Relaxed point defects in CaBiTaO5 (Pbca)

Each is one defect in a periodic cell, named by the atoms that it adds and removes. Nearby atoms may have rearranged, and its site needn't be the most stable one. Unless it was free, the lattice is the bulk crystal's, which may come from another functional.

One O vacancy (Bi16Ca16O79Ta16, charge +2), loosely relaxed in r2SCAN:
127
Lattice="-10.9639 0 0 -5.4819 0 10.4182 0 16.0822 0" pbc="T T T"
O -1.219 5.799 0.047
O -6.699 5.849 0.065
O -9.776 7.573 0.051
O -9.426 15.609 0.086
O -3.97 15.608 0.09
Ta -11.128 6.852 1.2
Ta -5.641 6.876 1.216
Ta -8.047 14.907 1.194
Ta -2.642 14.917 1.25
Ca -10.816 1.119 1.375
Ca -5.343 1.14 1.381
Bi -8.457 3.918 1.448
Ca -8.354 9.203 1.422
Ca -2.856 9.193 1.386
Bi -2.967 3.923 1.471
Bi -10.726 11.971 1.497
Bi -5.277 11.962 1.567
O -3.26 13.229 1.942
O -10.435 5.223 1.963
O -4.941 5.265 1.979
O -8.71 13.241 1.955
O -6.828 2.718 2.296
O -1.349 2.702 2.306
O -1.388 10.758 2.327
O -1.383 7.677 2.443
O -6.814 15.711 2.433
O -1.342 15.693 2.434
O -6.862 7.687 2.488
O -6.873 10.726 2.513
O -9.616 7.653 2.706
O -4.125 7.724 2.721
O -4.049 15.681 2.727
O -9.566 2.701 2.831
O -9.561 15.682 2.757
O -4.093 2.717 2.854
O -9.624 10.773 2.881
O -4.122 10.759 2.912
O -7.704 5.242 3.148
O -2.203 5.232 3.174
O -11.461 13.263 3.205
O -6.011 13.272 3.24
Bi -11.18 3.928 3.664
Bi -5.715 3.934 3.67
Bi -2.483 11.979 3.714
Bi -8.054 12.062 3.706
Ca -8.083 1.132 3.789
Ca -2.595 1.153 3.798
Ca -11.116 9.173 3.796
Ca -5.575 9.181 3.816
Ta -8.397 6.847 3.915
Ta -2.89 6.852 3.931
Ta -10.831 14.914 3.978
Ta -5.315 14.901 3.992
O -9.391 5.768 5.104
O -3.948 5.822 5.096
O -12.538 7.577 5.117
O -7.037 7.664 5.143
O -12.19 15.642 5.093
O -6.69 15.592 5.107
O -6.702 2.269 5.248
O -9.448 8.4 5.232
O -4.291 13.841 5.167
O -9.865 13.851 5.238
O -9.804 0.505 5.272
O -4.322 0.498 5.251
O -12.192 2.287 5.275
O -3.916 8.604 5.308
O -12.447 10.338 5.28
O -7.502 10.547 5.794
Ta -11.139 1.233 6.426
Ta -5.652 1.23 6.417
Ta -8.019 8.906 6.407
Ta -13.493 9.259 6.443
Ca -10.839 6.891 6.545
Ca -5.237 6.902 6.624
Ca -13.856 14.988 6.582
Ca -8.364 14.989 6.601
Bi -13.916 4.125 6.685
Bi -8.426 4.131 6.692
Bi -10.726 12.21 6.712
Bi -5.23 12.151 6.731
O -10.427 2.846 7.209
O -4.949 2.843 7.186
O -14.181 10.893 7.202
O -12.328 13.359 7.443
O -12.297 5.355 7.508
O -6.807 5.358 7.512
O -6.847 13.396 7.547
O -12.351 0.383 7.652
O -6.869 0.401 7.651
O -6.703 8.331 7.69
O -12.205 8.442 7.665
O -15.088 0.389 7.938
O -9.384 8.756 7.883
O -9.606 0.383 7.955
O -9.555 5.407 8.036
O -14.962 8.454 7.96
O -15.021 5.358 8.067
O -9.56 13.343 8.12
O -15.078 13.383 8.094
O -13.161 2.849 8.399
O -7.686 2.851 8.422
O -11.438 10.913 8.457
O -5.992 10.867 8.45
Bi -5.688 4.132 8.893
Bi -11.166 4.152 8.882
Bi -13.464 12.16 8.921
Ca -13.528 6.943 9.008
Ca -8.04 6.918 9.042
Bi -7.878 12.298 9.05
Ca -11.104 14.992 9.006
Ca -5.611 15.008 9.005
Ta -13.865 1.227 9.16
Ta -8.386 1.225 9.173
Ta -5.263 9.237 9.2
Ta -10.778 9.297 9.226
O -12.538 0.5 10.325
O -7.072 0.459 10.336
O -14.935 2.266 10.318
O -9.441 2.265 10.341
O -6.643 8.552 10.337
O -9.814 7.587 10.396
O -12.144 8.634 10.367
O -15.191 10.322 10.357
O -9.751 10.336 10.403
O -7.099 13.822 10.388
O -12.515 13.858 10.411

One O vacancy (Bi16Ca16O79Ta16, charge +1, atomic moments summing to 0.6 μB), loosely relaxed in r2SCAN:
127
Lattice="-10.9639 0 0 -5.4819 0 10.4182 0 16.0822 0" pbc="T T T"
O -1.229 5.794 0.047
O -4.324 7.576 0.009
O -7.005 13.856 0.043
O -6.697 5.847 0.081
O -9.779 7.552 0.062
O -9.417 15.602 0.069
O -3.946 15.623 0.084
Ta -11.14 6.849 1.202
Ta -5.643 6.884 1.237
Ta -8.053 14.907 1.209
Ta -2.599 14.884 1.211
Ca -10.822 1.121 1.378
Ca -5.339 1.136 1.389
Ca -8.353 9.204 1.418
Ca -2.867 9.199 1.398
Bi -8.46 3.926 1.463
Bi -2.974 3.931 1.48
Bi -10.748 11.968 1.476
Bi -5.255 11.982 1.559
O -10.447 5.221 1.968
O -4.946 5.27 1.997
O -8.736 13.259 1.971
O -3.262 13.258 2.004
O -6.827 2.727 2.305
O -1.352 2.709 2.306
O -1.394 10.76 2.335
O -1.394 7.682 2.441
O -6.869 10.746 2.443
O -6.829 15.727 2.443
O -1.343 15.69 2.429
O -6.871 7.699 2.504
O -9.624 7.654 2.715
O -4.14 7.733 2.741
O -9.565 15.713 2.743
O -4.078 15.713 2.737
O -9.569 2.712 2.847
O -4.091 2.725 2.871
O -9.626 10.769 2.865
O -4.128 10.772 2.927
O -7.715 5.244 3.161
O -2.213 5.237 3.182
O -11.464 13.259 3.203
O -6.018 13.283 3.23
Bi -11.194 3.929 3.676
Bi -5.716 3.935 3.689
Bi -8.047 12.042 3.699
Bi -2.482 11.99 3.728
Ca -8.077 1.142 3.794
Ca -2.59 1.131 3.79
Ca -11.116 9.177 3.788
Ta -8.407 6.85 3.929
Ta -2.903 6.856 3.946
Ca -5.609 9.222 3.851
Ta -10.801 14.895 3.966
Ta -5.306 14.905 3.986
O -9.414 5.78 5.112
O -3.955 5.812 5.109
O -12.526 7.552 5.115
O -4.265 13.847 5.148
O -12.149 15.609 5.108
O -6.662 15.625 5.12
O -7.055 7.623 5.177
O -9.429 8.444 5.233
O -9.753 13.845 5.152
O -9.781 0.513 5.283
O -4.293 0.503 5.273
O -12.181 2.269 5.254
O -6.685 2.276 5.251
O -3.911 8.585 5.312
O -12.441 10.31 5.279
O -7.221 10.412 5.548
Ta -11.132 1.229 6.427
Ta -5.645 1.216 6.421
Ta -7.999 8.969 6.395
Ta -13.495 9.262 6.448
Ca -10.827 6.911 6.564
Ca -5.249 6.899 6.631
Ca -13.844 14.975 6.596
Ca -8.367 15.008 6.596
Bi -13.921 4.124 6.702
Bi -8.437 4.13 6.698
Bi -10.663 12.201 6.727
Bi -5.227 12.153 6.711
O -4.949 2.842 7.193
O -10.452 2.866 7.196
O -14.171 10.888 7.208
O -6.81 5.348 7.514
O -12.302 5.363 7.524
O -12.33 13.377 7.511
O -6.867 13.375 7.492
O -12.365 0.401 7.65
O -6.877 0.405 7.656
O -6.731 8.329 7.685
O -12.221 8.437 7.668
O -15.104 0.385 7.944
O -9.416 8.67 7.885
O -9.623 0.419 7.955
O -9.56 5.397 8.047
O -14.977 8.444 7.969
O -15.029 5.354 8.077
O -15.091 13.384 8.087
O -9.603 13.479 8.097
O -13.176 2.856 8.418
O -7.703 2.858 8.426
O -5.973 10.846 8.411
O -11.445 10.909 8.453
Bi -5.7 4.124 8.898
Bi -11.177 4.152 8.893
Bi -13.448 12.182 8.917
Bi -8.012 12.163 8.854
Ca -13.531 6.942 9.019
Ca -8.055 6.924 9.04
Ca -11.117 15.009 9.018
Ca -5.635 14.971 9.004
Ta -13.879 1.221 9.169
Ta -8.391 1.224 9.187
Ta -5.276 9.239 9.197
Ta -10.774 9.292 9.211
O -12.539 0.51 10.328
O -7.047 0.484 10.324
O -14.94 2.264 10.33
O -6.657 8.545 10.332
O -9.439 2.274 10.357
O -12.139 8.621 10.359
O -15.222 10.304 10.378
O -9.749 10.324 10.395
O -7.093 13.813 10.398

One Ca vacancy (Bi16Ca15O80Ta16, charge -2), relaxed in r2SCAN:
127
Lattice="-10.9639 0 0 -5.4819 0 10.4182 0 16.0822 0" pbc="T T T"
O -9.361 2.211 0.028
O -6.695 5.799 0.031
O -1.511 13.79 0.031
O -1.223 5.807 0.051
O -9.788 7.542 0.092
O -4.303 7.543 0.091
O -6.886 13.792 0.105
O -3.979 15.573 0.095
Ta -11.143 6.835 1.242
Ta -5.66 6.826 1.225
Ta -8.014 14.854 1.23
Ta -2.533 14.907 1.182
Ca -5.312 1.109 1.397
Ca -8.371 9.154 1.398
Ca -2.895 9.164 1.399
Bi -8.564 3.837 1.536
Bi -2.939 3.902 1.522
Bi -10.718 11.96 1.48
Bi -5.233 11.987 1.492
O -8.682 13.139 1.877
O -3.231 13.237 1.946
O -10.506 5.227 2.043
O -4.977 5.217 1.998
O -6.85 2.687 2.293
O -6.861 10.735 2.328
O -1.389 10.734 2.318
O -1.376 2.751 2.422
O -6.874 7.689 2.442
O -1.398 7.693 2.45
O -1.326 15.577 2.49
O -6.754 15.693 2.456
O -9.432 15.517 2.741
O -4.036 15.695 2.747
O -9.616 7.665 2.764
O -4.152 7.691 2.757
O -4.108 2.685 2.865
O -9.612 10.718 2.859
O -4.123 10.75 2.882
O -9.481 2.859 3.165
O -7.672 5.249 3.203
O -2.294 5.265 3.192
O -11.408 13.197 3.215
O -5.976 13.245 3.217
Ca -2.515 1.113 3.75
Bi -5.744 3.891 3.682
Bi -7.995 11.967 3.664
Bi -2.495 11.991 3.664
Ca -8.112 1.095 3.757
Bi -11.239 3.922 3.782
Ca -11.115 9.163 3.806
Ca -5.631 9.181 3.802
Ta -10.807 14.908 3.906
Ta -8.374 6.832 3.977
Ta -2.944 6.856 3.996
Ta -5.298 14.899 3.961
O -12.531 7.556 5.127
O -7.036 7.575 5.121
O -4.257 13.838 5.145
O -12.139 15.635 5.123
O -6.656 15.576 5.123
O -9.789 0.489 5.245
O -6.708 2.219 5.232
O -9.405 5.815 5.185
O -3.991 5.824 5.17
O -9.834 13.845 5.186
O -4.297 0.498 5.263
O -12.212 2.257 5.31
O -9.425 8.566 5.303
O -3.938 8.573 5.301
O -12.486 10.302 5.267
O -7.016 10.31 5.255
Ta -11.144 1.168 6.422
Ta -5.652 1.196 6.423
Ta -13.537 9.267 6.436
Ta -8.062 9.265 6.427
Ca -10.829 6.921 6.611
Ca -5.359 6.921 6.625
Ca -13.862 15.007 6.599
Ca -8.378 14.968 6.577
Bi -13.959 4.087 6.729
Bi -8.468 4.1 6.72
Bi -10.731 12.206 6.683
Bi -5.238 12.199 6.705
O -10.441 2.811 7.199
O -5.014 2.859 7.174
O -14.217 10.88 7.227
O -8.752 10.883 7.195
O -12.323 5.325 7.529
O -12.366 13.407 7.531
O -6.881 13.394 7.521
O -6.89 0.384 7.647
O -6.841 5.334 7.564
O -12.355 0.357 7.668
O -12.318 8.419 7.661
O -6.841 8.426 7.661
O -15.13 0.437 7.947
O -9.626 0.361 7.933
O -15.062 8.406 7.963
O -9.582 8.419 7.966
O -15.063 5.323 8.109
O -9.588 5.325 8.094
O -15.109 13.413 8.083
O -9.615 13.393 8.083
O -13.205 2.802 8.403
O -7.701 2.821 8.43
O -11.502 10.887 8.439
O -5.996 10.882 8.417
Bi -11.224 4.087 8.908
Bi -5.734 4.091 8.931
Bi -13.466 12.207 8.929
Bi -7.982 12.182 8.911
Ca -13.572 6.916 9.014
Ca -8.094 6.923 9.015
Ca -11.109 14.973 9.024
Ca -5.623 15.051 9.089
Ta -8.409 1.179 9.188
Ta -10.811 9.262 9.186
Ta -5.319 9.253 9.183
Ta -13.889 1.171 9.261
O -7.131 0.387 10.323
O -12.464 0.496 10.348
O -9.452 2.243 10.343
O -12.161 8.546 10.321
O -6.678 8.558 10.321
O -15.211 10.282 10.343
O -14.714 15.454 10.348
O -9.744 10.288 10.355

One Ca vacancy (Bi16Ca15O80Ta16, charge -1, atomic moments summing to 0.9 μB), loosely relaxed in r2SCAN:
127
Lattice="-10.9639 0 0 -5.4819 0 10.4182 0 16.0822 0" pbc="T T T"
O -1.506 13.796 0.035
O -9.273 2.227 0.1
O -6.764 5.759 0.089
O -1.217 5.784 0.064
O -9.789 7.538 0.087
O -4.322 7.509 0.091
O -6.885 13.797 0.113
O -3.965 15.589 0.085
Ta -11.144 6.846 1.229
Ta -5.682 6.82 1.232
Ta -8.008 14.853 1.238
Ta -2.53 14.907 1.185
Ca -5.301 1.108 1.394
Ca -8.372 9.159 1.395
Ca -2.901 9.162 1.398
Bi -2.966 3.907 1.505
Bi -10.723 11.96 1.481
Bi -5.236 11.986 1.487
Bi -8.545 3.857 1.556
O -8.688 13.148 1.883
O -3.235 13.243 1.947
O -10.463 5.2 2.019
O -4.973 5.216 2.005
O -6.844 2.716 2.277
O -6.863 10.737 2.326
O -1.392 10.731 2.316
O -1.381 2.75 2.386
O -1.403 7.68 2.447
O -6.886 7.687 2.456
O -1.33 15.582 2.5
O -6.759 15.709 2.453
O -9.633 7.655 2.749
O -4.039 15.704 2.745
O -4.155 7.681 2.756
O -9.434 15.52 2.752
O -4.108 2.696 2.878
O -9.613 10.716 2.859
O -4.128 10.749 2.881
O -9.478 2.878 3.173
O -7.675 5.242 3.184
O -2.259 5.25 3.2
O -11.409 13.203 3.216
O -5.983 13.255 3.208
Bi -11.258 3.918 3.742
Bi -5.736 3.902 3.698
Bi -7.996 11.962 3.665
Bi -2.502 11.989 3.664
Ca -8.105 1.088 3.761
Ca -2.517 1.114 3.754
Ca -11.12 9.167 3.805
Ca -5.632 9.18 3.802
Ta -10.812 14.91 3.907
Ta -8.398 6.831 3.975
Ta -2.942 6.857 3.994
Ta -5.292 14.896 3.96
O -9.456 5.775 5.134
O -7.054 7.536 5.128
O -12.531 7.554 5.12
O -4.249 13.839 5.14
O -6.644 15.582 5.125
O -12.125 15.674 5.139
O -6.691 2.223 5.214
O -3.979 5.802 5.162
O -7.033 10.289 5.247
O -9.851 13.857 5.201
O -9.765 0.5 5.254
O -4.282 0.501 5.274
O -12.146 2.293 5.266
O -9.425 8.532 5.294
O -3.938 8.549 5.297
O -12.497 10.297 5.263
Ta -11.122 1.17 6.42
Ta -5.648 1.198 6.418
Ta -13.544 9.265 6.435
Ta -8.074 9.256 6.431
Ca -10.831 6.918 6.604
Ca -5.36 6.917 6.62
Ca -13.861 15.01 6.599
Ca -8.37 14.966 6.579
Bi -13.963 4.101 6.733
Bi -8.468 4.092 6.724
Bi -10.733 12.212 6.681
Bi -5.243 12.204 6.707
O -10.453 2.818 7.211
O -5.014 2.865 7.162
O -14.225 10.88 7.226
O -8.757 10.875 7.196
O -12.325 5.333 7.542
O -12.365 13.414 7.534
O -6.882 13.395 7.529
O -6.889 0.395 7.649
O -6.844 5.33 7.569
O -12.372 0.401 7.672
O -12.325 8.414 7.654
O -6.848 8.422 7.66
O -9.634 0.373 7.928
O -15.12 0.454 7.964
O -15.069 8.408 7.96
O -9.59 8.414 7.967
O -15.072 5.332 8.098
O -9.588 5.33 8.083
O -15.109 13.419 8.08
O -9.614 13.391 8.083
O -13.227 2.831 8.439
O -7.706 2.826 8.429
O -11.516 10.878 8.439
O -6.003 10.877 8.412
Bi -11.218 4.096 8.91
Bi -5.737 4.085 8.923
Bi -13.47 12.201 8.922
Bi -7.985 12.181 8.913
Ca -13.576 6.916 9.013
Ca -8.095 6.918 9.022
Ca -11.104 14.969 9.024
Ca -5.614 15.056 9.094
Ta -8.402 1.175 9.192
Ta -10.824 9.254 9.181
Ta -5.324 9.253 9.177
Ta -13.843 1.163 9.251
O -7.119 0.397 10.324
O -12.423 0.485 10.327
O -12.167 8.514 10.321
O -6.671 8.532 10.33
O -15.216 10.277 10.338
O -9.431 2.256 10.356
O -9.76 10.269 10.359
O -14.699 15.5 10.358

One Ta vacancy (Bi16Ca16O80Ta15, charge -5), loosely relaxed in r2SCAN:
127
Lattice="-10.9639 0 0 -5.4819 0 10.4182 0 16.0822 0" pbc="T T T"
O -3.929 2.224 0.013
O -4.235 10.27 0.001
O -1.512 13.825 0.048
O -6.753 5.797 0.123
O -1.245 5.838 0.087
O -4.305 7.526 0.085
O -9.774 7.568 0.081
O -7.197 0.572 0.24
O -3.974 15.518 0.212
Ta -11.086 6.805 1.247
Ta -5.66 6.791 1.228
Ta -8.07 14.977 1.199
Ta -2.533 14.891 1.251
Ca -10.805 1.108 1.357
Ca -8.337 9.148 1.411
Ca -2.838 9.161 1.429
Ca -5.312 1.077 1.456
Bi -8.536 3.772 1.459
Bi -2.972 3.866 1.509
Bi -10.681 12.014 1.495
Bi -5.189 11.969 1.549
O -10.372 5.221 1.934
O -8.639 13.172 1.901
O -4.943 5.22 2.046
O -3.198 13.227 1.999
O -6.824 2.654 2.348
O -1.331 2.679 2.287
O -6.824 10.718 2.337
O -1.35 10.737 2.334
O -1.29 15.744 2.44
O -6.836 7.666 2.484
O -1.338 7.68 2.468
O -9.509 15.578 2.53
O -6.747 15.58 2.527
O -9.569 7.685 2.765
O -4.076 7.699 2.769
O -9.581 10.725 2.849
O -4.027 15.651 2.826
O -9.596 2.586 2.894
O -4.099 2.65 2.865
O -4.07 10.761 2.91
O -11.417 13.209 3.121
O -2.165 5.228 3.208
O -7.657 5.203 3.302
O -5.925 13.18 3.284
Bi -5.748 3.853 3.733
Bi -7.977 11.995 3.653
Bi -2.38 12.034 3.703
Ca -8.121 1.025 3.775
Ca -11.08 9.164 3.805
Ca -5.583 9.167 3.81
Ca -2.567 1.096 3.894
Bi -11.297 3.791 3.888
Ta -8.351 6.822 3.977
Ta -2.876 6.824 3.976
Ta -5.319 14.881 4.025
Ta -10.774 14.963 4.086
O -9.789 0.178 5.017
O -12.382 15.255 4.965
O -12.753 2.794 5.108
O -3.974 5.83 5.116
O -9.476 5.878 5.145
O -12.516 7.563 5.143
O -6.743 2.187 5.179
O -7.04 7.577 5.158
O -9.834 13.663 5.183
O -4.325 13.811 5.245
O -6.697 15.538 5.17
O -4.36 0.469 5.271
O -9.411 8.623 5.32
O -3.923 8.58 5.319
O -12.452 10.29 5.274
O -6.95 10.304 5.264
Ta -5.7 1.208 6.437
Ta -8.01 9.268 6.427
Ta -13.524 9.264 6.453
Bi -8.471 4.174 6.604
Ca -10.809 6.949 6.638
Ca -5.301 6.913 6.648
Ca -13.859 14.995 6.642
Ca -8.525 15.044 6.571
Bi -13.899 4.009 6.653
Bi -10.728 12.137 6.695
Bi -5.229 12.187 6.714
O -10.383 3.198 6.819
O -5.111 2.9 7.111
O -14.195 10.892 7.199
O -8.667 10.9 7.201
O -12.328 5.356 7.489
O -12.357 13.336 7.497
O -6.894 13.406 7.518
O -6.962 0.413 7.638
O -6.821 5.452 7.603
O -12.285 8.439 7.684
O -6.782 8.459 7.668
O -4.335 0.494 7.925
O -9.528 5.453 8.049
O -15.009 8.431 7.962
O -9.541 8.47 7.983
O -12.69 0.099 8.088
O -9.553 0.342 8.105
O -15.109 13.403 8.114
O -9.63 13.367 8.088
O -15.088 5.419 8.18
O -13.226 2.755 8.384
O -7.789 2.889 8.377
O -11.464 10.879 8.53
O -5.962 10.911 8.488
Bi -11.096 3.987 8.617
Bi -5.706 4.192 8.893
Bi -7.973 12.187 8.912
Ca -13.546 6.871 9.012
Ca -8.055 6.948 9.011
Bi -13.448 12.225 8.967
Ca -11.082 14.985 8.992
Ca -5.692 14.992 8.968
Ta -13.873 1.089 9.142
Ta -8.363 1.247 9.168
Ta -10.78 9.243 9.238
Ta -5.265 9.264 9.207
O -7.045 0.44 10.321
O -6.653 8.613 10.33
O -15.103 10.272 10.318
O -14.891 15.561 10.335
O -14.934 2.304 10.404
O -12.147 8.533 10.354
O -12.515 13.873 10.414

One Ta vacancy (Bi16Ca16O80Ta15, charge -4, atomic moments summing to 0.9 μB), loosely relaxed in r2SCAN:
127
Lattice="-10.9639 0 0 -5.4819 0 10.4182 0 16.0822 0" pbc="T T T"
O -4.231 10.267 0.002
O -1.522 13.835 0.042
O -6.714 5.776 0.102
O -1.215 5.792 0.086
O -9.76 7.499 0.093
O -4.28 7.519 0.106
O -7.204 0.59 0.241
O -3.964 15.546 0.207
Ta -5.644 6.779 1.224
Ta -8.075 14.981 1.204
Ta -11.095 6.794 1.259
Ta -2.537 14.894 1.253
Ca -10.806 1.118 1.368
Ca -5.315 1.08 1.443
Ca -8.328 9.144 1.41
Ca -2.84 9.153 1.434
Bi -8.525 3.793 1.457
Bi -2.981 3.853 1.528
Bi -10.681 12.015 1.497
Bi -5.19 11.964 1.549
O -8.639 13.184 1.91
O -10.431 5.202 2.036
O -4.92 5.202 2.041
O -3.208 13.235 2
O -6.834 2.666 2.338
O -6.823 10.714 2.34
O -1.349 10.737 2.331
O -1.343 2.657 2.377
O -1.3 15.753 2.437
O -6.832 7.651 2.475
O -1.346 7.675 2.472
O -9.52 15.593 2.528
O -6.754 15.587 2.526
O -9.573 7.679 2.756
O -4.072 7.669 2.797
O -9.578 10.726 2.849
O -4.032 15.66 2.83
O -9.593 2.632 2.904
O -4.119 2.632 2.856
O -4.069 10.756 2.907
O -11.423 13.216 3.115
O -2.147 5.233 3.203
O -7.656 5.201 3.29
O -5.928 13.186 3.279
Bi -5.749 3.851 3.731
Bi -7.975 11.993 3.654
Bi -2.381 12.035 3.698
Ca -8.123 1.04 3.774
Ca -11.073 9.17 3.804
Ca -5.578 9.161 3.809
Ca -2.583 1.104 3.905
Bi -11.269 3.86 3.851
Ta -8.349 6.823 3.968
Ta -2.85 6.819 3.996
Ta -5.322 14.88 4.019
Ta -10.78 14.974 4.084
O -9.787 0.187 5.012
O -12.384 15.291 4.965
O -9.49 5.856 5.116
O -12.481 7.564 5.131
O -7.028 7.553 5.146
O -6.737 2.206 5.186
O -12.956 2.932 5.15
O -3.878 5.768 5.196
O -9.845 13.674 5.185
O -4.334 13.816 5.248
O -6.685 15.569 5.173
O -4.351 0.466 5.276
O -3.908 8.535 5.323
O -9.396 8.597 5.314
O -12.459 10.284 5.274
O -6.945 10.291 5.268
Ta -5.69 1.201 6.422
Ta -8.012 9.269 6.433
Ta -13.522 9.26 6.457
Bi -8.473 4.18 6.572
Ca -5.305 6.921 6.628
Ca -10.793 6.953 6.63
Ca -13.858 14.995 6.643
Ca -8.524 15.05 6.567
Bi -13.94 4.054 6.709
Bi -10.731 12.146 6.692
Bi -5.232 12.188 6.717
O -10.388 3.2 6.762
O -5.042 2.94 7.049
O -14.205 10.872 7.214
O -8.677 10.896 7.2
O -12.336 5.345 7.47
O -12.362 13.339 7.501
O -6.894 13.407 7.516
O -6.957 0.424 7.63
O -6.8 5.452 7.601
O -12.287 8.427 7.68
O -6.79 8.445 7.666
O -4.35 0.521 7.927
O -9.528 5.439 8.031
O -15.018 8.399 7.973
O -9.542 8.46 7.989
O -12.7 0.119 8.089
O -9.55 0.352 8.101
O -15.053 5.363 8.143
O -15.112 13.401 8.119
O -9.633 13.373 8.087
O -13.242 2.777 8.376
O -7.763 2.894 8.362
O -11.47 10.872 8.525
O -5.972 10.894 8.488
Bi -11.09 3.955 8.584
Bi -5.749 4.146 8.879
Bi -7.979 12.196 8.912
Ca -13.523 6.883 9.028
Ca -8.05 6.933 9.018
Bi -13.45 12.228 8.971
Ca -11.086 14.996 8.987
Ca -5.692 14.996 8.969
Ta -13.885 1.093 9.154
Ta -8.357 1.248 9.165
Ta -10.775 9.248 9.236
Ta -5.274 9.252 9.202
O -7.034 0.46 10.318
O -12.135 8.513 10.35
O -6.636 8.565 10.343
O -15.112 10.238 10.323
O -14.89 15.584 10.33
O -9.407 2.246 10.411
O -14.94 2.328 10.407
O -12.526 13.888 10.408

One Bi vacancy (Bi15Ca16O80Ta16, charge -3), loosely relaxed in r2SCAN:
127
Lattice="-10.9639 0 0 -5.4819 0 10.4182 0 16.0822 0" pbc="T T T"
O -6.703 5.79 0.048
O -1.213 5.792 0.011
O -7.047 13.899 0.025
O -9.731 7.502 0.084
O -4.274 7.506 0.089
O -9.398 15.653 0.071
O -3.942 15.651 0.113
Ta -11.128 6.843 1.199
Ta -5.665 6.864 1.218
Ta -2.585 14.861 1.219
Ta -8.112 14.846 1.27
Ca -10.814 1.109 1.406
Ca -5.343 1.115 1.41
Ca -8.428 9.217 1.428
Ca -2.855 9.174 1.401
Bi -8.473 3.926 1.496
Bi -2.992 3.936 1.515
Bi -5.263 11.976 1.494
O -10.496 5.147 1.917
O -4.999 5.2 1.977
O -3.214 13.24 1.962
O -8.743 13.267 1.993
O -6.839 2.703 2.334
O -1.362 2.695 2.332
O -6.889 10.785 2.265
O -1.446 7.564 2.443
O -6.925 7.658 2.446
O -6.846 15.712 2.449
O -1.36 15.715 2.423
O -1.441 10.522 2.454
O -9.678 7.557 2.738
O -4.179 7.644 2.741
O -4.197 10.727 2.803
O -9.595 15.708 2.766
O -4.084 15.707 2.77
O -9.578 2.698 2.872
O -4.102 2.703 2.88
O -9.442 10.413 3.098
O -7.735 5.194 3.222
O -5.92 13.286 3.175
O -2.27 5.168 3.261
O -11.602 13.291 3.418
Bi -8.175 11.9 3.632
Bi -2.388 11.865 3.628
Bi -11.21 3.935 3.689
Bi -5.736 3.937 3.699
Ca -8.087 1.11 3.806
Ca -2.586 1.121 3.802
Ca -11.112 9.174 3.774
Ca -5.64 9.194 3.77
Ta -8.403 6.844 3.992
Ta -2.914 6.861 3.975
Ta -10.834 14.842 3.997
Ta -5.328 14.879 3.974
O -12.507 7.513 5.126
O -6.989 7.511 5.08
O -6.667 15.641 5.13
O -12.132 15.689 5.144
O -9.43 5.75 5.163
O -3.966 5.814 5.155
O -3.858 8.576 5.219
O -9.751 13.908 5.234
O -4.324 13.906 5.231
O -9.734 0.596 5.342
O -4.277 0.568 5.297
O -12.19 2.301 5.267
O -6.713 2.276 5.263
O -9.364 8.427 5.306
O -6.94 10.259 5.315
O -12.336 10.271 5.41
Ta -11.146 1.221 6.426
Ta -5.659 1.212 6.423
Ta -8.044 9.248 6.433
Ta -13.504 9.251 6.448
Ca -10.806 6.929 6.603
Ca -5.35 6.927 6.589
Ca -13.828 14.966 6.615
Ca -8.349 14.977 6.637
Bi -13.954 4.129 6.705
Bi -8.478 4.113 6.705
Bi -10.731 12.185 6.727
Bi -5.238 12.159 6.66
O -4.981 2.844 7.198
O -10.469 2.85 7.22
O -8.754 10.847 7.21
O -14.219 10.856 7.21
O -12.317 5.342 7.528
O -6.837 5.333 7.514
O -12.354 13.392 7.549
O -6.864 13.361 7.502
O -12.368 0.394 7.673
O -6.876 0.39 7.674
O -12.314 8.388 7.69
O -6.86 8.378 7.651
O -15.063 8.364 7.896
O -15.102 0.382 7.951
O -9.626 0.386 7.984
O -9.589 8.396 7.97
O -15.06 5.343 8.093
O -9.575 5.341 8.094
O -15.104 13.371 8.079
O -9.598 13.373 8.148
O -7.725 2.848 8.434
O -13.215 2.857 8.418
O -5.981 10.844 8.369
O -11.501 10.865 8.435
Bi -11.216 4.126 8.92
Bi -5.732 4.128 8.914
Bi -7.94 12.167 8.949
Ca -13.556 6.934 9.019
Ca -8.075 6.936 9.012
Bi -13.512 12.158 8.964
Ca -11.113 14.974 9.028
Ca -5.599 14.961 9.017
Ta -13.884 1.214 9.203
Ta -8.405 1.222 9.213
Ta -10.789 9.252 9.189
Ta -5.232 9.272 9.166
O -14.949 10.23 10.104
O -12.487 0.595 10.309
O -7.023 0.565 10.325
O -9.691 10.273 10.311
O -7.117 13.916 10.324
O -14.941 2.284 10.359
O -9.456 2.286 10.375
O -12.101 8.513 10.372
O -6.562 8.536 10.364
